Relaxed structures from a DFT study of the aqueous cleavage of the Ge-Ge bond of Ge(GeH3)(SiH3)(OH)-GeH3 (a cluster model of SiGe) by HF; 3 further explicit waters

They can include metastable forms and fragments. Learned potentials proposed many of the starting structures.

The reactants' complex (1 F, 3 Ge, 17 H, 4 O and 1 Si atoms, singlet), relaxed in B3LYP-D4 in a continuum of water:
26
pbc="F F F"
O -0.344 -1.344 -0.294
Ge 0.363 -0.622 1.292
Si 2.028 -2.243 1.883
Ge 1.235 1.594 0.725
Ge -1.557 -0.496 2.801
F 1.058 -1.467 -2.192
O -2.519 0.046 -0.932
O -1.466 1.955 -2.551
O 1.083 1.093 -3.064
H 1.121 0.155 -2.767
H 1.394 -3.568 2.104
H 3.033 -2.357 0.796
H 2.701 -1.803 3.132
H 0.114 2.449 0.105
H 1.74 2.28 2.01
H 2.403 1.49 -0.276
H -2.175 -1.893 3.009
H -2.622 0.441 2.197
H -1.104 0.068 4.161
H -1.913 2.014 -3.409
H 1.689 1.561 -2.47
H -1.177 -0.853 -0.559
H -2.787 0.481 -0.108
H -2.178 0.774 -1.516
H 0.424 -1.415 -1.32
H -0.543 1.659 -2.76

The products' complex (1 F, 3 Ge, 17 H, 4 O and 1 Si atoms, singlet), relaxed in B3LYP-D4 in a continuum of water:
26
pbc="F F F"
O -0.62 0.568 1.708
Ge -1.241 1.461 0.261
Si 0.455 3.066 -0.325
Ge -2.458 -0.044 -1.243
Ge 1.431 -0.361 -2.445
F -2.543 2.493 1.016
O 1.203 -2.786 1.678
O -1.426 -2.021 1.853
O 2.018 -0.154 1.775
H 1.09 0.19 1.741
H 0.549 4.061 0.772
H 1.749 2.361 -0.488
H 0.07 3.733 -1.591
H -1.603 -1.295 -1.494
H -3.779 -0.429 -0.553
H -2.739 0.688 -2.565
H 1.067 -1.531 -3.376
H 2.85 0.139 -2.772
H 0.426 0.786 -2.654
H 1.593 -1.878 1.734
H 1.533 -3.253 2.461
H -1 -0.349 1.774
H -1.871 -2.282 1.032
H -0.51 -2.393 1.78
H 1.37 -0.825 -0.982
H 2.387 0.057 0.904

An intermediate (1 F, 3 Ge, 17 H, 4 O and 1 Si atoms, singlet), relaxed in B3LYP-D4 in a continuum of water:
26
pbc="F F F"
O 0.027 0.324 1.545
Ge 1.614 0.131 0.546
Si 2.063 -2.222 0.297
Ge 1.923 2.033 -0.966
Ge -1.773 -2.242 1.236
F 2.726 0.526 1.942
O -0.331 -0.367 -1.426
O -1.872 1.9 -1.553
O -1.47 2.319 1.07
H -0.562 1.159 1.349
H 1.062 -2.879 -0.569
H 2.082 -2.822 1.652
H 3.413 -2.308 -0.315
H 3.352 2.549 -0.731
H 1.751 1.539 -2.407
H 0.89 3.112 -0.618
H -2.023 -2.433 -0.332
H -3.288 -2.367 1.682
H -1.34 -3.737 1.532
H 0.047 -0.687 -2.26
H -1.354 1.06 -1.599
H -0.893 -1.098 -1.103
H -2.781 1.652 -1.781
H -1.672 2.249 0.096
H -0.983 3.152 1.174
H -0.607 -0.545 1.537

An intermediate (1 F, 3 Ge, 17 H, 4 O and 1 Si atoms, singlet), relaxed in B3LYP-D4 in a continuum of water:
26
pbc="F F F"
O 0.521 0.659 -0.609
Ge 1.625 -0.479 0.286
Si 2.464 0.573 2.286
Ge 2.856 -1.711 -1.426
Ge -1.107 2.559 1.502
F 0.424 -1.709 0.945
O -1.421 -0.352 -1.906
O -3.465 0.827 -0.863
O -1.269 -2.737 -0.95
H 0.076 1.312 0.027
H 1.407 0.541 3.322
H 2.853 1.965 1.959
H 3.649 -0.196 2.739
H 1.829 -2.241 -2.44
H 3.844 -0.748 -2.101
H 3.604 -2.871 -0.751
H -1.131 4.143 1.695
H -1.292 2.213 3.048
H -2.679 2.457 1.169
H -0.638 -2.539 -0.226
H -2.251 0.106 -1.521
H -0.61 0.077 -1.426
H -3.925 1.417 -1.482
H -3.142 1.414 -0.146
H -0.802 -3.353 -1.537
H -1.421 -1.327 -1.593
